Relaxed structures: Im-3m Mo(110) on Fm-3m Cu(110)

4 cells of Mo(110) on 3 of Cu(110), with [1-10] along [1-1-2]; the film is strained by −1.8% and −1.8% in the plane and +1.3% along its normal. The learned potential PET-MAD placed the film on the substrate, for up to three pairs of terminations. DFT then relaxed up to 6 Å on each side of the interface, with the rest of the substrate held and the rest of the film rigid, and the same atoms of each slab alone.

The interface (Cu30Mo24), relaxed in r2SCAN+rVV10:
54
Lattice="2.5239 3.5694 0 -5.0479 3.5694 0 0 0 38.4" pbc="T T F"
Cu -1.258 1.783 7.078
Cu -3.782 5.352 7.078
Cu -1.258 5.352 7.078
Cu -5.044 3.568 8.213
Cu -2.52 3.568 8.213
Cu 0.004 3.568 8.213
Cu -1.257 1.785 9.51
Cu -3.781 5.354 9.51
Cu -1.257 5.354 9.51
Cu -5.046 3.569 10.745
Cu -2.523 3.569 10.745
Cu 0.001 3.569 10.745
Cu -1.262 1.785 11.983
Cu 1.262 1.785 11.983
Cu -1.262 5.354 11.983
Cu -5.047 3.57 13.234
Cu -2.521 3.567 13.235
Cu 0 3.571 13.235
Cu -1.261 1.78 14.506
Cu -3.783 5.353 14.488
Cu -1.258 5.359 14.504
Cu -5.045 3.568 15.731
Cu -2.508 3.575 15.734
Cu -0.007 3.564 15.733
Cu -3.785 5.352 16.993
Cu -1.288 1.761 17.058
Cu -1.223 5.379 17.051
Cu 0 3.472 18.182
Cu -2.514 3.676 18.185
Cu -2.519 7.129 18.201
Mo -3.783 5.325 20.063
Mo -1.259 0.914 20.231
Mo -1.249 6.144 20.208
Mo -1.259 3.53 20.396
Mo -2.517 7.102 22.385
Mo 0.023 2.641 22.472
Mo -2.535 4.424 22.465
Mo 0.004 5.317 22.516
Mo -1.258 3.533 24.729
Mo 1.269 4.425 24.718
Mo -3.781 5.318 24.697
Mo -1.256 6.208 24.716
Mo 0.005 2.64 26.964
Mo -2.519 4.425 26.964
Mo 0.005 5.317 26.964
Mo -2.519 7.102 26.964
Mo -1.253 3.533 29.215
Mo 1.271 4.425 29.215
Mo -3.777 5.317 29.215
Mo -1.253 6.21 29.215
Mo 0.008 2.642 31.392
Mo -2.516 4.427 31.392
Mo 0.008 5.319 31.392
Mo -2.516 7.104 31.392

The strained slab of Im-3m Mo(110) alone (Mo24), relaxed in r2SCAN+rVV10:
24
Lattice="2.5239 3.5694 0 -5.0479 3.5694 0 0 0 25.6" pbc="T T F"
Mo -1.256 3.531 7.24
Mo 1.268 4.424 7.241
Mo -3.78 5.316 7.24
Mo -1.256 6.208 7.241
Mo 0.006 2.639 9.409
Mo -2.518 4.423 9.409
Mo 0.006 5.316 9.409
Mo -2.518 7.1 9.409
Mo -1.256 3.53 11.669
Mo 1.268 4.423 11.669
Mo -3.78 5.315 11.669
Mo -1.256 6.208 11.669
Mo 0.005 2.638 13.921
Mo -2.519 4.423 13.921
Mo 0.005 5.315 13.921
Mo -2.519 7.1 13.921
Mo -1.253 3.531 16.171
Mo 1.271 4.423 16.171
Mo -3.777 5.315 16.171
Mo -1.253 6.208 16.171
Mo 0.008 2.64 18.348
Mo -2.516 4.425 18.348
Mo 0.008 5.317 18.348
Mo -2.516 7.102 18.348
